Relaxed structures from a DFT study of the gas-phase protolysis CrO2Cl2 + HCOOH → CrO2(HCOO)Cl + HCl

They can include metastable forms and fragments. Learned potentials proposed many of the starting structures.

A free molecule (1 C, 1 Cl, 1 Cr, 1 H and 4 O atoms, singlet), relaxed in ωB97X-D3(BJ):
8
pbc="F F F"
Cr -0.559 -0.954 -0.309
Cl -2.447 -0.1 -0.682
O -0.307 -2.1 -1.29
O -0.515 -1.503 1.117
O 0.741 0.238 -0.568
C 0.96 1.211 0.349
H 1.861 1.798 0.08
O 0.266 1.411 1.303
